Relaxed crystal structures

AuP (Imma), relaxed in HSE06:
{"group": "Imma", "cell": {"a": 3.288, "b": 8.199, "c": 7.36}, "sites": [["Au", "4a", 0, 0, 0], ["P", "4e", 0, 0.25, 0.1508]]}

Ge3P4 (P-43m), relaxed in HSE06:
{"group": "P-43m", "cell": {"a": 5.221}, "sites": [["Ge", "3c", 0, 0.5, 0.5], ["P", "4e", 0.2231, 0.2231, 0.2231]]}

SrZn2P2 (P-3m1), relaxed in HSE06:
{"group": "P-3m1", "cell": {"a": 4.103, "c": 7.107}, "sites": [["Sr", "1a", 0, 0, 0], ["Zn", "2d", "1/3", "2/3", 0.6288], ["P", "2d", "1/3", "2/3", 0.2736]]}
